Relaxed structures: P-3m1 MgCl2(0001) on R-3m B6P(10-11)

7 cells of MgCl2(0001) on 3 of B6P(10-11), with [1-100] along [1-210]; the film is strained by +1.9% and −4.6% in the plane and +1.4% along its normal. The learned potential PET-MAD placed the film on the substrate, for up to three pairs of terminations. DFT then relaxed up to 6 Å on each side of the interface, with the rest of the substrate held and the rest of the film rigid, and the same atoms of each slab alone.

The interface (144 B, 56 Cl, 28 Mg and 24 P atoms), relaxed in r2SCAN+rVV10:
252
Lattice="-3.4073 4.905 0 -8.8878 -9.8099 0 0 0 56" pbc="T T F"
P -7.839 -5.45 7.068
P -6.013 -0.545 7.068
P -0.778 -0.545 7.068
B -10.567 -7.341 7.857
B -10.096 -3.379 7.914
B -4.862 -3.379 7.914
B -8.741 -2.436 7.857
B -3.507 -2.436 7.857
B -3.035 1.526 7.914
B -6.869 -6.606 8.266
B -8.587 -4.135 8.265
B -5.042 -1.701 8.266
B -6.76 0.77 8.265
B -1.526 0.77 8.265
B -3.215 3.204 8.266
B -9.465 -7.773 9.139
B -10.587 -6.157 9.139
B -7.638 -2.869 9.139
B -8.76 -1.252 9.139
B -3.526 -1.252 9.139
B -5.811 2.037 9.139
B -7.772 -7.892 9.21
B -10.112 -4.529 9.212
B -4.878 -4.529 9.212
B -5.945 -2.987 9.21
B -3.051 0.376 9.212
B -4.118 1.918 9.21
B -6.814 -6.658 10.046
B -8.619 -4.062 10.044
B -4.987 -1.753 10.046
B -6.792 0.843 10.044
B -1.558 0.843 10.044
B -3.161 3.152 10.046
B -10.48 -7.28 10.508
B -8.653 -2.376 10.508
B -3.419 -2.376 10.508
B -10.112 -3.388 10.693
B -4.878 -3.388 10.693
B -3.051 1.517 10.693
P -7.798 -5.417 11.098
P -5.971 -0.512 11.098
P -0.737 -0.512 11.098
P -9.483 -6.588 11.985
P -7.656 -1.683 11.985
P -2.422 -1.683 11.985
B -10.571 -3.707 12.357
B -5.337 -3.707 12.357
B -3.51 1.198 12.357
B -12.042 -4.729 12.564
B -6.808 -4.729 12.564
B -4.981 0.176 12.564
B -8.659 -7.953 13.032
B -10.475 -5.339 13.032
B -5.241 -5.339 13.032
B -6.832 -3.048 13.032
B -3.414 -0.434 13.032
B -5.005 1.857 13.032
B -7.163 -7.471 13.844
B -9.501 -4.106 13.844
B -4.267 -4.106 13.844
B -5.337 -2.566 13.844
B -2.44 0.799 13.844
B -3.51 2.339 13.844
B -6.712 -5.804 13.966
B -7.782 -4.264 13.966
B -4.885 -0.899 13.966
B -5.955 0.641 13.966
B -0.721 0.641 13.966
B -3.058 4.006 13.966
B -8.635 -7.936 14.777
B -10.45 -5.322 14.777
B -5.216 -5.322 14.777
B -6.808 -3.031 14.777
B -3.39 -0.417 14.777
B -4.981 1.874 14.777
B -10.475 -3.641 15.245
B -5.241 -3.641 15.245
B -3.414 1.264 15.245
B -11.946 -4.662 15.453
B -6.712 -4.662 15.453
B -4.885 0.242 15.453
P -9.626 -6.687 15.825
P -7.8 -1.782 15.825
P -2.565 -1.782 15.825
P -9.483 -2.952 16.723
P -4.249 -2.952 16.723
P -2.422 1.953 16.723
B -7.163 -4.976 17.095
B -5.337 -0.071 17.095
B -0.103 -0.071 17.095
B -8.635 -5.998 17.302
B -6.808 -1.093 17.302
B -1.574 -1.093 17.302
B -7.068 -6.608 17.77
B -8.659 -4.317 17.77
B -5.241 -1.703 17.77
B -6.832 0.588 17.77
B -1.598 0.588 17.77
B -3.414 3.202 17.77
B -8.99 -8.74 18.582
B -11.328 -5.375 18.582
B -6.094 -5.375 18.582
B -7.163 -3.835 18.582
B -4.267 -0.47 18.582
B -5.337 1.07 18.582
B -8.539 -7.073 18.704
B -9.608 -5.533 18.704
B -6.712 -2.168 18.704
B -7.782 -0.628 18.704
B -2.548 -0.628 18.704
B -4.885 2.737 18.704
B -7.043 -6.591 19.515
B -8.635 -4.3 19.515
B -5.216 -1.686 19.515
B -6.808 0.605 19.515
B -1.574 0.605 19.515
B -3.39 3.219 19.515
B -7.068 -4.91 19.983
B -5.241 -0.005 19.983
B -0.007 -0.005 19.983
B -8.539 -5.932 20.191
B -6.712 -1.027 20.191
B -1.478 -1.027 20.191
P -2.558 1.859 20.511
P -4.412 -3.064 20.596
P -9.597 -3.031 20.582
P -11.283 -4.201 21.435
P -4.254 0.682 21.44
P -6.095 -4.234 21.497
B -2.01 -1.395 21.749
B -10.383 -7.212 21.874
B -8.965 -6.227 21.871
B -7.165 -1.341 21.92
B -8.649 -2.372 22.134
B -3.431 -2.382 22.092
B -8.885 -7.887 22.476
B -10.492 -5.573 22.476
B -3.44 -0.671 22.485
B -5.238 1.917 22.484
B -5.268 -5.566 22.598
B -7.054 -2.993 22.597
B -1.887 -0.206 23.049
B -4.26 3.211 23.049
B -1.522 1.417 23.11
B -2.612 2.986 23.11
B -6.283 -6.802 23.543
B -8.034 -6.727 23.492
B -9.108 -5.181 23.492
B -8.566 -3.514 23.543
B -6.063 -1.73 23.461
B -7.145 -0.173 23.461
B -3.183 -3.409 23.561
B -4.307 -1.791 23.561
B -9.12 -8.127 24.28
B -10.799 -5.709 24.28
B -3.179 -0.417 24.27
B -4.91 2.074 24.268
B -5.284 -5.508 24.381
B -7.004 -3.029 24.379
B -1.494 -1.036 24.553
B -1.939 2.29 24.582
B -9.353 -6.497 24.651
B -2.964 -2.057 24.677
B -7.193 -1.36 24.72
B -8.521 -2.284 24.767
P -12.207 -4.843 25.356
P -3.524 1.193 25.358
P -6.136 -4.26 25.594
Cl -8.254 -7.966 28.487
Cl -8.464 -4.487 28.488
Cl -5.431 -2.371 28.503
Cl -8.641 -1.004 28.515
Cl -2.401 -0.301 28.472
Cl -5.647 1.109 28.473
Cl -2.585 3.212 28.477
Mg -7.32 -6.141 29.894
Mg -10.535 -4.74 29.867
Mg -4.282 -4.035 29.888
Mg -7.504 -2.638 29.906
Mg -4.472 -0.528 29.872
Mg -1.448 1.565 29.857
Mg -4.665 2.965 29.855
Cl -0.308 -0.083 31.25
Cl -3.522 1.319 31.249
Cl -9.393 -6.39 31.267
Cl -6.355 -4.29 31.274
Cl -9.58 -2.894 31.279
Cl -3.323 -2.181 31.264
Cl -6.541 -0.778 31.279
Cl -7.385 -6.044 34.38
Cl -10.602 -4.643 34.38
Cl -4.359 -3.942 34.38
Cl -7.575 -2.541 34.38
Cl -4.549 -0.438 34.38
Cl -1.523 1.664 34.38
Cl -4.74 3.065 34.38
Mg -9.457 -6.289 35.768
Mg -6.431 -4.187 35.768
Mg -9.648 -2.786 35.768
Mg -3.405 -2.085 35.768
Mg -6.622 -0.683 35.768
Mg -0.379 0.017 35.768
Mg -3.595 1.419 35.768
Cl -8.313 -7.937 37.154
Cl -5.287 -5.835 37.154
Cl -8.504 -4.433 37.154
Cl -5.478 -2.331 37.154
Cl -2.452 -0.229 37.154
Cl -5.668 1.173 37.154
Cl -2.642 3.275 37.154
Cl -7.385 -6.044 40.304
Cl -10.602 -4.643 40.304
Cl -4.359 -3.942 40.304
Cl -7.575 -2.541 40.304
Cl -4.549 -0.438 40.304
Cl -1.523 1.664 40.304
Cl -4.74 3.065 40.304
Mg -9.457 -6.289 41.691
Mg -6.431 -4.187 41.691
Mg -9.648 -2.786 41.691
Mg -3.405 -2.085 41.691
Mg -6.622 -0.683 41.691
Mg -0.379 0.017 41.691
Mg -3.595 1.419 41.691
Cl -8.313 -7.937 43.078
Cl -5.287 -5.835 43.078
Cl -8.504 -4.433 43.078
Cl -5.478 -2.331 43.078
Cl -2.452 -0.229 43.078
Cl -5.668 1.173 43.078
Cl -2.642 3.275 43.078
Cl -7.325 -6.128 46.157
Cl -10.542 -4.727 46.157
Cl -4.299 -4.026 46.157
Cl -7.516 -2.625 46.157
Cl -4.49 -0.523 46.157
Cl -1.464 1.579 46.157
Cl -4.68 2.981 46.157
Mg -9.396 -6.376 47.541
Mg -6.37 -4.274 47.541
Mg -9.587 -2.873 47.541
Mg -3.344 -2.172 47.541
Mg -6.561 -0.771 47.541
Mg -0.318 -0.07 47.541
Mg -3.534 1.332 47.541
Cl -8.248 -8.028 48.933
Cl -8.438 -4.525 48.933
Cl -5.412 -2.422 48.933
Cl -8.629 -1.021 48.933
Cl -2.386 -0.32 48.933
Cl -5.603 1.081 48.933
Cl -2.577 3.183 48.933

The strained slab of P-3m1 MgCl2(0001) alone (56 Cl and 28 Mg atoms), relaxed in r2SCAN+rVV10:
84
Lattice="-3.4073 4.905 0 -8.8878 -9.8099 0 0 0 33.6" pbc="T T F"
Cl -8.305 -7.974 6.564
Cl -8.496 -4.471 6.565
Cl -5.47 -2.37 6.565
Cl -8.686 -0.969 6.565
Cl -2.443 -0.268 6.565
Cl -5.66 1.134 6.564
Cl -2.633 3.237 6.565
Mg -7.351 -6.12 7.959
Mg -10.568 -4.717 7.959
Mg -4.324 -4.018 7.959
Mg -7.541 -2.617 7.96
Mg -4.515 -0.515 7.959
Mg -1.489 1.588 7.959
Mg -4.705 2.989 7.96
Cl -9.419 -6.369 9.343
Cl -6.393 -4.268 9.344
Cl -9.61 -2.865 9.344
Cl -3.366 -2.166 9.344
Cl -6.583 -0.765 9.344
Cl -0.341 -0.064 9.343
Cl -3.557 1.337 9.344
Cl -7.4 -6.043 12.483
Cl -10.617 -4.642 12.483
Cl -4.374 -3.941 12.483
Cl -7.59 -2.54 12.483
Cl -4.564 -0.438 12.483
Cl -1.538 1.665 12.483
Cl -4.755 3.066 12.483
Mg -9.472 -6.288 13.87
Mg -6.446 -4.186 13.87
Mg -9.663 -2.785 13.87
Mg -3.42 -2.084 13.87
Mg -6.636 -0.683 13.87
Mg -0.394 0.018 13.87
Mg -3.61 1.419 13.87
Cl -8.328 -7.936 15.257
Cl -5.302 -5.834 15.257
Cl -8.519 -4.433 15.257
Cl -5.493 -2.33 15.257
Cl -2.467 -0.228 15.257
Cl -5.683 1.173 15.257
Cl -2.657 3.275 15.257
Cl -7.4 -6.043 18.407
Cl -10.617 -4.642 18.407
Cl -4.374 -3.941 18.407
Cl -7.59 -2.54 18.407
Cl -4.564 -0.438 18.407
Cl -1.538 1.665 18.407
Cl -4.755 3.066 18.407
Mg -9.472 -6.288 19.794
Mg -6.446 -4.186 19.794
Mg -9.663 -2.785 19.794
Mg -3.42 -2.084 19.794
Mg -6.636 -0.683 19.794
Mg -0.394 0.018 19.794
Mg -3.61 1.419 19.794
Cl -8.328 -7.936 21.18
Cl -5.302 -5.834 21.18
Cl -8.519 -4.433 21.18
Cl -5.493 -2.33 21.18
Cl -2.467 -0.228 21.18
Cl -5.683 1.173 21.18
Cl -2.657 3.275 21.18
Cl -7.34 -6.128 24.26
Cl -10.557 -4.726 24.26
Cl -4.314 -4.026 24.26
Cl -7.531 -2.624 24.26
Cl -4.505 -0.522 24.26
Cl -1.479 1.58 24.26
Cl -4.695 2.982 24.26
Mg -9.411 -6.375 25.644
Mg -6.385 -4.273 25.644
Mg -9.601 -2.872 25.644
Mg -3.359 -2.171 25.644
Mg -6.575 -0.77 25.644
Mg -0.333 -0.069 25.644
Mg -3.549 1.332 25.644
Cl -8.263 -8.027 27.036
Cl -8.453 -4.524 27.036
Cl -5.427 -2.422 27.036
Cl -8.644 -1.02 27.036
Cl -2.401 -0.32 27.036
Cl -5.618 1.082 27.036
Cl -2.592 3.184 27.036
